Mn2Pt3Zn (P-3m1)

This crystal was derived from Mn2Co3Ga (P-3m1; itself a constructed crystal) by replacing Ga by Zn, then replacing Co by Pt.

Method
The geometry is from r2SCAN (VASP, 500 eV cutoff) under symmetry constraints. Values from PBEsol (VASP), the machine-learned potential PET-OMat-S and BEEF-vdW (VASP) follow a separate relaxation.

Computing times, on virtual CPUs of a shared Intel Xeon server
Method | k-points | One run
r2SCAN (VASP) | 9×9×3 | not given
r2SCAN (GPAW) | 9×9×3 | 10 min on 8 CPUs
PBEsol (VASP) | 9×9×3 | not given
BEEF-vdW (VASP) | 9×9×3 | not given
PET-OMat-S | n/a | under 1 s on 1 CPU
PBEsol+DMFT (w2dynamics) | 10×10×4 | not given
One run is the wall time to compute the 12-atom cell from scratch, at fixed geometry with those k-points, plus any analysis of its bands, orbitals and charges, which differs between methods. DMFT's k-points and times are for primitive cells, which can have fewer atoms, and one run covers its bands and all the iterations of its loop.

A machine-learned potential finds that this structure, once disturbed, distorts and gains at least 41 meV per atom. The formation energy's elemental references include antiferromagnetic fcc Mn. BEEF-vdW is a GGA with nonlocal correlation for dispersion forces, fitted with surface chemistry in mind. The density of states is a broadened average over interpolated bands, and can be 20% or more from the value at the Fermi level itself. Bulk Mn2Pt3Zn was computed with parallel spins. At its relaxed geometry under PBEsol, one antiparallel start ends about 35 meV per magnetic atom lower, so the moment, gap and stability given are not the ground state's.

Structure
The crystal is trigonal (P-3m1). Its primitive cell in POSCAR format:
Mn2Pt3Zn
1.0
4.3723 0 0
-2.1862 3.7866 0
0 0 10.683
Mn Pt Zn
4 6 2
Direct
0 0 0
0 0 0.5
0.3333 0.6667 0.1687
0.6667 0.3333 0.8313
0 0 0.2511
0 0 0.7489
0.3333 0.6667 0.4179
0.6667 0.3333 0.5821
0.3333 0.6667 0.9166
0.6667 0.3333 0.0834
0.3333 0.6667 0.6664
0.6667 0.3333 0.3336

Properties
Method | Formation energy (eV/atom) | Spin moment per atom (μB) | Volume per atom (Å³) | Density of states within 0.4 eV of E_F (states/eV per atom)
r2SCAN | −0.637 | 1.54 | 14.74 | 0.41
PBEsol | −0.332 | 1.44 | 14.27 | 0.53
PET-OMat-S | −0.428 | n/a | 14.92 | n/a
BEEF-vdW | −0.433 | 1.47 | 15.25 | 0.50

It has no band gap in r2SCAN. Dynamical mean-field theory (PBEsol+DMFT in w2dynamics; U = 6 eV and J = 0.76 eV on Mn d) describes the paramagnet at 600 K. Such results depend on U and J. The paramagnet is a bad metal, in which d electrons of Mn scatter too strongly to form quasiparticles, so it has no mass enhancement. It has unscreened d moments of up to 4.0 μB.

Stability
At 0 K, PET-OMat-S finds it unstable against strain.